Relaxed structures: amorphous In63Ga20Zn17 oxide

A learned potential made each cell by melting and quenching, and DFT then relaxed it at 0 K.

A cell of the glass, with its volume free (Ga8In26O58Zn7), relaxed in r2SCAN+rVV10:
99
Lattice="10.8493 0 0 0 10.8493 0 0 0 10.8493" pbc="T T T"
In 7.996 0.894 0.004
O 1.839 3.533 0.146
O 10.059 4.219 0.139
O 4.578 10.663 0.071
O 9.632 7.091 0.237
O 1.895 6.593 0.406
In 4.983 8.661 0.42
Ga 5.57 4.744 0.698
O 7.376 5.17 0.683
O 9.004 10.106 1.001
O 4.442 3.258 1.139
O 1.321 1.038 1.168
O 9.516 1.839 1.252
O 6.851 8.369 1.386
O 6.829 0.822 1.725
O 4.934 6.16 1.668
O 0.57 9.023 1.743
In 8.706 3.713 1.802
In 2.39 2.714 2.017
O 3.725 8.624 2.043
In 2.934 6.687 2.202
In 10.631 0.059 2.352
In 10.203 7.507 2.5
In 5.542 2.069 2.599
In 7.075 6.553 2.581
In 7.567 9.972 2.685
O 9.107 5.605 2.812
O 6.851 3.82 2.86
O 3.616 1.416 3.051
O 0.961 6.292 3.202
O 8.488 8.157 3.487
O 1.532 3.551 3.702
O 9.527 2.924 3.778
In 4.619 8.729 3.945
O 9.119 10.826 3.941
In 10.622 4.721 4.064
O 6.008 10.227 4.099
O 0.988 0.561 4.293
O 3.437 6.943 4.331
O 6.087 7.103 4.325
Ga 2.871 0.666 4.539
O 0.205 8.645 4.595
O 5.925 2.104 4.695
In 7.691 3.454 4.791
O 3.041 9.734 4.912
In 1.57 7.173 5.108
In 10.124 1.438 5.285
O 3.889 4.301 5.423
In 9.074 9.005 5.389
Ga 2.156 3.554 5.463
O 9.275 4.743 5.709
In 4.916 6.081 5.703
In 6.615 0.436 5.822
Ga 1.107 9.892 5.784
O 3.179 1.955 5.912
O 1.265 5.235 5.983
Ga 4.938 2.927 6.072
O 8.271 1.934 6.245
O 6.42 4.429 6.241
O 0.616 2.696 6.543
O 10.255 10.506 6.511
O 7.461 9.619 6.612
In 7.936 5.925 6.829
O 9.3 7.428 6.767
O 1.512 8.221 6.933
O 2.036 10.799 7.124
O 6.254 7.062 7.211
O 5.788 1.795 7.327
Zn 10.457 4.348 7.296
O 3.651 6.476 7.485
Ga 2.04 1.708 7.691
Ga 2.164 5.468 7.699
O 4.871 9.798 7.779
Zn 10.764 7.676 7.929
Zn 3.007 9.223 7.852
Ga 6.443 8.839 7.987
O 2.558 3.687 8.057
In 7.69 2.689 8.189
O 8.629 4.628 8.407
Zn 10.26 10.847 8.426
O 0.556 5.768 8.607
Zn 5.127 6.4 8.763
In 5.393 0.554 9.115
O 3.478 1.471 9.085
O 0.964 1.063 9.213
O 9.233 1.565 9.185
O 10.19 9.031 9.26
O 7.265 10.134 9.402
O 6.094 7.816 9.673
O 5.032 4.817 9.766
O 2.489 9.058 9.789
O 6.579 2.177 9.902
In 3.62 3.367 9.861
Zn 8.782 5.474 10.192
In 2.538 0.137 10.535
In 10.848 2.302 10.544
In 8.287 8.626 10.529
Zn 0.809 5.219 10.608
In 0.763 8.278 10.666

A cell of the glass, with its volume free (Ga8In26O58Zn7), relaxed in r2SCAN+rVV10:
99
Lattice="10.962 0 0 0 10.962 0 0 0 10.962" pbc="T T T"
O 1.485 3.219 0.081
O 2.025 0.261 0.255
In 8.08 0.277 0.335
O 9.653 1.678 0.329
O 9.768 4.67 0.299
O 3.701 8.288 0.277
In 7.813 5.512 0.495
Ga 5.502 8.435 0.579
O 6.102 6.707 0.833
O 6.348 1.192 0.972
In 0.029 6.282 0.972
In 4.403 5.527 1.106
O 9.03 7.236 1.102
Ga 6.369 3.018 1.151
O 0.74 8.249 1.151
O 2.191 5.65 1.394
In 9.982 3.147 1.774
O 4.784 3.648 1.908
O 7.838 3.764 2.092
In 2.548 7.89 2.057
In 1.967 0.502 2.242
O 5.462 9.184 2.262
O 8.002 10.264 2.331
Zn 1.795 4.121 2.612
O 10.865 4.937 2.71
In 5.889 0.139 2.757
O 1.042 2.306 2.77
In 8.464 8.268 2.756
O 4.118 6.812 2.853
O 3.852 1.031 3.151
O 2.458 9.641 3.267
O 9.432 2.027 3.609
O 0.076 10.794 3.64
Zn 9.068 0.105 3.713
O 7.014 7.192 3.689
Ga 5.332 7.982 3.75
O 6.387 1.635 4.013
In 4.664 2.937 3.986
O 1.553 6.985 4.203
In 7.784 3.187 4.277
O 9.869 7.934 4.267
Ga 0.207 1.665 4.371
O 2.879 4.063 4.398
Zn 3.253 5.979 4.509
O 6.074 4.361 4.55
In 10.637 5.874 4.551
In 0.842 8.987 4.58
O 5.1 9.449 4.95
In 3.503 10.86 4.915
O 8.69 4.982 5.028
Ga 6.825 5.932 5.146
O 4.913 6.718 5.271
O 0.227 3.311 5.36
O 8.556 10.4 5.441
O 1.441 0.916 5.697
O 4.046 1.795 5.899
O 2.593 9.366 6.093
In 2.132 2.931 6.163
In 8.947 8.515 6.226
O 8.047 2.499 6.447
O 7.448 7.166 6.42
O 10.784 5.826 6.643
In 4.27 8.149 6.579
In 9.71 3.883 6.719
O 0.034 8.82 6.667
In 7.854 0.524 7.009
O 6.048 4.898 7.445
O 3.035 6.616 7.538
In 1.372 10.39 7.472
O 5.868 0.043 7.589
Ga 4.505 1.311 7.668
In 0.981 7.054 7.788
Zn 7.4 6.124 7.999
O 2.461 3.586 8.068
O 8.113 9.398 8.107
In 4.184 4.746 8.189
O 2.949 0.599 8.327
O 8.635 4.547 8.347
O 10.768 2.926 8.485
O 5.027 8.309 8.481
In 7.02 3.244 8.578
O 5.036 2.676 8.708
Ga 6.314 9.551 8.653
O 0.305 0.347 9.039
O 1.676 8.729 8.953
O 8.126 1.274 9.051
Ga 9.933 1.602 9.44
Zn 10.276 4.596 9.414
Zn 3.389 7.612 9.452
In 1.944 1.863 9.638
O 0.55 6.105 9.691
O 7.956 6.663 9.666
O 3.767 5.628 10.04
In 8.667 8.403 10.092
Zn 2.001 4.878 10.341
O 6.717 9.498 10.523
O 6.662 3.982 10.572
In 0.792 9.713 10.588
O 9.668 9.936 10.804

A cell of the glass, with its volume free (Ga8In26O58Zn7), relaxed in r2SCAN+rVV10:
99
Lattice="10.87 0 0 0 10.87 0 0 0 10.87" pbc="T T T"
In 9.923 9.908 0.003
In 6.922 1.175 0.11
O 5.146 10.854 0.098
O 10.543 0.957 0.576
O 2.456 4.371 0.583
Zn 1.991 9.201 0.715
Zn 9.499 4.321 0.799
O 5.836 3.339 0.943
O 3.12 1.744 1.038
Zn 1.256 2.402 1.007
Ga 1.524 5.907 1.091
Ga 4.215 4.248 1.175
O 8.641 5.947 1.314
O 9.141 8.682 1.418
In 5.147 8.759 1.422
O 1.309 7.611 1.883
O 7.573 1.003 2.04
O 0.204 5.212 2.131
In 9.613 1.274 2.397
In 10.026 7.101 2.449
O 2.354 10.167 2.437
Ga 3.767 0.691 2.474
O 9.136 3.33 2.521
In 7.028 3.35 2.715
O 4.172 7.411 2.681
O 5.076 10.247 2.849
O 0.791 2.084 2.892
O 3.683 4.465 2.986
O 5.181 2.131 3.234
O 6.746 5.271 3.438
In 2.51 8.271 3.586
In 6.502 0.559 3.795
In 10.818 3.776 3.769
O 9.927 0.067 4.03
In 4.779 5.965 4.098
In 1.14 0.272 4.174
O 3.135 1.221 4.235
Ga 3.819 3.056 4.28
O 9.096 7.464 4.265
O 7.61 2.293 4.569
Ga 7.688 6.35 4.612
O 1.022 9.037 4.768
O 0.118 5.409 4.921
O 6.123 7.186 5.143
O 3.076 6.889 5.313
O 4.962 4.181 5.351
O 7.346 10.502 5.37
O 10.449 2.503 5.509
In 9.066 0.909 5.794
O 2.475 3.452 5.845
O 4.249 9.464 5.761
In 10.142 8.371 5.866
In 6.902 3.473 6.111
O 8.111 5.204 6.064
In 6.308 8.935 6.207
In 3.699 0.507 6.312
O 1.638 0.681 6.292
In 1.654 5.608 6.269
O 5.227 1.849 6.654
Zn 9.896 5.13 6.656
Ga 3.377 8.124 6.735
Ga 0.946 2.478 6.765
O 8.006 8 7.018
O 9.974 10.145 7.024
O 10.83 6.831 7.136
In 4.129 3.838 7.334
O 8.07 2.024 7.384
O 0.445 4.162 7.583
Zn 7.315 6.287 7.665
O 1.915 8.513 7.734
O 6.058 4.511 7.834
Ga 6.507 1.181 7.88
O 2.943 5.514 7.965
O 4.737 7.788 8.017
O 6.465 10.213 8.004
In 1.189 10.46 8.109
Zn 8.478 9.534 8.269
O 0.396 1.532 8.365
O 3.486 10.842 8.458
O 2.986 2.891 8.818
Zn 0.41 7.644 8.908
In 5.01 9.453 9.347
O 5.83 2.076 9.367
In 1.537 4.319 9.376
O 7.86 5.766 9.399
O 9.491 8.325 9.479
In 9.71 1.997 9.589
In 3.636 6.71 9.572
O 8.451 0.195 9.762
In 6.549 4.235 9.92
In 3.848 1.42 9.978
O 0.947 9.611 10.045
O 1.439 6.4 10.112
O 8.189 2.987 10.589
O 0.08 3.474 10.609
O 4.84 5.422 10.653
O 6.385 8.396 10.707
In 8.132 7.315 10.758
O 3.629 8.465 10.764
